Relaxed surfaces of IrBO3 (P6322)

Miller indices refer to the conventional cell with roughly a = 4.6 Å, c = 5.0 Å. A slab's termination, or an adsorbate's site, needn't be the most stable one. Unless it was free, the lattice is the bulk crystal's, which may come from another functional.

A (0001) slab (12 B, 12 Ir and 36 O atoms), relaxed in r2SCAN:
60
Lattice="4.5902 0 0 0 7.9505 0 0 0 29.7002" pbc="T T F"
O 0.242 7.285 7.168
Ir 1.712 6.353 8.004
B 4.314 0.195 8.097
O 1.1 4.399 8.07
B 2.419 3.95 8.35
O 2.899 0.025 8.374
O 3.206 5.135 8.479
O 2.854 2.75 8.584
O 0.408 1.128 8.779
Ir 2.171 1.29 9.748
Ir 0.176 5.275 9.695
B 4.542 7.925 10.945
O 1.59 2.759 11.029
B 2.328 3.928 11.008
O 3.691 3.957 11.034
O 1.646 5.133 11.043
O 3.901 6.703 10.957
O 1.34 7.917 11.024
O 3.813 1.146 11.059
Ir 4.574 2.612 12.292
Ir 2.3 6.591 12.287
O 0.683 1.162 13.573
O 2.98 2.743 13.576
O 0.918 3.943 13.56
B 2.296 3.941 13.569
O 2.99 5.134 13.568
O 0.695 6.726 13.563
O 3.209 7.912 13.581
B 4.588 7.918 13.565
Ir 0.006 5.266 14.844
Ir 2.289 1.291 14.856
O 3.895 1.159 16.133
O 1.6 2.75 16.137
B 2.297 3.943 16.135
O 3.676 3.937 16.119
O 1.612 5.138 16.127
O 3.905 6.718 16.124
O 1.377 7.918 16.14
B 4.589 7.916 16.132
Ir 4.586 2.616 17.413
Ir 2.311 6.588 17.408
O 3.072 5.122 18.641
O 0.649 1.158 18.657
O 2.984 2.728 18.743
O 0.955 3.941 18.676
O 0.705 6.734 18.671
O 3.194 7.933 18.667
B 4.557 7.903 18.692
B 2.343 3.949 18.755
Ir 2.12 1.299 20.005
Ir 0.124 5.265 19.952
O 1.887 5.103 20.922
O 4.032 6.725 21.116
O 3.679 1.16 21.221
O 3.987 4 21.326
B 4.467 7.925 21.351
O 1.195 0.424 21.63
B 2.571 4.17 21.603
Ir 0.583 2.378 21.697
O 2.053 3.309 22.532

A (0001) slab (6 B, 6 Ir and 18 O atoms), relaxed in r2SCAN with the first 10 atoms held:
30
Lattice="4.5902 0 0 -2.2951 3.9752 0 0 0 28.4185" pbc="T T F"
B 0 0 12.287
O 1.379 0 12.287
O -0.69 1.194 12.287
O 1.605 2.781 12.287
Ir 0 2.65 13.568
B 0 0 14.85
O 3.211 0 14.85
O 0.69 1.194 14.85
O -1.605 2.781 14.85
Ir 2.295 1.325 16.132
B 0 0 7.23
O -0.66 1.203 7.311
O 1.583 2.802 7.311
O -0.923 3.945 7.311
Ir 0 2.65 8.393
B 0 0 9.711
O 0.686 1.203 9.745
O -1.597 2.779 9.745
O 0.91 3.968 9.745
Ir 2.295 1.325 10.995
B 0 0 17.426
O 1.38 0.002 17.423
O 3.898 1.194 17.423
O 1.607 2.779 17.423
Ir 0 2.65 18.695
B 0 0 20.046
O 0.643 1.211 19.991
O -1.568 2.813 19.991
O 0.925 3.926 19.991
Ir 2.295 1.325 21.197

A (10-11) slab (16 B, 16 Ir and 48 O atoms), relaxed in r2SCAN:
80
Lattice="4.5902 0 0 0 12.9747 0 0 0 26.886" pbc="T T F"
O 1.334 12.884 7.141
B 0.337 12.183 7.549
O 3.079 9.246 7.778
O 0.593 2.955 7.864
O 1.496 5.681 8.124
O 3.742 12.058 8.084
Ir 2.191 3.918 8.543
O 1.027 8.424 8.548
Ir 0.053 10.187 8.54
O 3.16 2.013 8.595
B 4.557 2.062 8.643
B 2.441 8.448 8.64
Ir 2.265 0.202 8.979
Ir 0.174 6.625 9.015
O 3.852 4.848 9.439
O 1.598 11.274 9.444
O 0.639 1.271 9.611
O 3.06 7.775 9.688
O 1.325 4.055 10.33
B 4.528 4.053 10.309
B 2.307 10.537 10.337
O 3.686 10.593 10.346
O 2.973 0.347 10.91
O 0.631 6.898 11.001
O 3.856 3.297 11.241
O 1.616 9.793 11.272
Ir 4.582 1.41 11.58
Ir 2.299 7.909 11.615
O 3.18 6.077 11.895
B 4.553 6.097 11.903
O 0.921 12.572 11.87
B 2.299 12.58 11.854
Ir 2.273 4.249 12.138
Ir 0.015 10.744 12.149
O 1.595 2.342 12.49
O 3.899 8.844 12.514
O 0.665 5.343 12.822
O 2.992 11.845 12.801
B 2.294 1.61 13.43
O 3.673 1.61 13.428
O 1.378 8.108 13.458
B 4.589 8.109 13.456
O 2.96 4.375 14.064
O 0.697 10.848 14.085
O 1.604 0.874 14.372
O 3.89 7.376 14.396
Ir 4.568 5.469 14.748
Ir 2.311 11.949 14.737
O 0.885 3.642 14.991
B 2.258 3.622 14.983
B 0.004 10.113 15.032
O 3.216 10.121 15.016
Ir 0.004 1.809 15.271
Ir 2.287 8.308 15.306
O 1.561 6.421 15.645
O 3.912 12.901 15.614
O 2.926 2.82 15.885
O 0.678 9.372 15.976
O 1.391 12.1 16.54
B 0.011 12.156 16.549
B 2.232 5.665 16.577
O 3.621 5.663 16.556
O 0.765 1.943 17.198
O 2.934 8.448 17.275
O 1.557 4.871 17.447
O 3.893 11.42 17.442
Ir 2.469 3.093 17.871
Ir 4.56 9.517 17.907
B 0.146 1.271 18.246
B 2.262 7.657 18.243
O 3.323 1.295 18.338
Ir 4.486 5.8 18.343
O 0.865 7.705 18.291
Ir 2.348 12.507 18.346
O 3.792 4.037 18.762
O 1.447 10.636 18.802
O 2.888 6.764 19.022
O 0.784 0.472 19.107
B 2.632 10.51 19.337
O 3.629 9.809 19.745
